Relaxed point defects in BaK3Sc4AsSe7 (Cm)

Each is one defect in a periodic cell, named by the atoms that it adds and removes. Nearby atoms may have rearranged, and its site needn't be the most stable one. Unless it was free, the lattice is the bulk crystal's, which may come from another functional.

One Se vacancy (As4Ba4K12Sc16Se27, net moment 1 μB), relaxed in r2SCAN:
63
Lattice="2.3251 8.0911 -7.4588 2.3251 -8.0911 -7.4588 -7.0212 0 -22.3899" pbc="T T T"
Se -3.505 -1.997 -28.453
Se -0.076 0 -28.48
Se -3.505 1.997 -28.453
Se -3.539 -6.046 -28.369
Se -3.539 6.046 -28.369
Ba -2.343 -4.028 -26.159
Ba -2.343 4.028 -26.159
K -5.833 -2.009 -26.119
K -2.374 0 -26.142
K -5.833 2.009 -26.119
Se -4.687 -4.06 -23.889
Se -1.181 -2.008 -23.893
Se -1.181 2.008 -23.893
Se -4.687 4.06 -23.889
Se -4.691 0 -23.829
Sc -0.047 -4.023 -22.359
Sc -3.486 -2.02 -22.358
Sc -0.034 0 -22.397
Sc -3.486 2.02 -22.358
Sc -0.047 4.023 -22.359
Sc -3.394 -5.872 -22.284
Sc -3.394 5.872 -22.284
As -2.323 -3.989 -20.873
Se 1.131 -2.004 -20.901
Se -2.327 0 -20.914
Se 1.131 2.004 -20.901
As -2.323 3.989 -20.873
K -1.177 -6.072 -18.66
K -4.681 0 -18.695
Ba 2.308 0 -18.655
K -1.177 6.072 -18.66
K -1.16 -2.022 -18.624
K -1.16 2.022 -18.624
Se -0.016 -4.048 -16.363
Se -3.531 -2.022 -16.442
Se -0.029 0 -16.4
Se -3.531 2.022 -16.442
Se -0.016 4.048 -16.363
Sc 1.189 -1.989 -14.877
Sc -2.369 0 -14.938
Sc 4.586 0 -14.88
Sc 1.189 1.989 -14.877
Se 2.346 -4.052 -13.454
Se -1.203 -2.006 -13.455
Se -1.203 2.006 -13.455
Se 2.346 4.052 -13.454
As 2.321 0 -13.427
K -0.028 -4.039 -11.2
K 3.492 -2.026 -11.203
Ba 0 0 -11.242
K 3.492 2.026 -11.203
K -0.028 4.039 -11.2
Se 1.169 -6.057 -8.961
Se 1.177 -2.006 -8.961
Se -2.354 0 -8.96
Se 1.177 2.006 -8.961
Se 1.169 6.057 -8.961
Sc 2.306 -4.042 -7.47
Sc 2.306 4.042 -7.47
Sc -1.171 -2.007 -7.433
Sc -1.171 2.007 -7.433
Sc 2.088 0 -7.335
As -0.074 0 -5.946
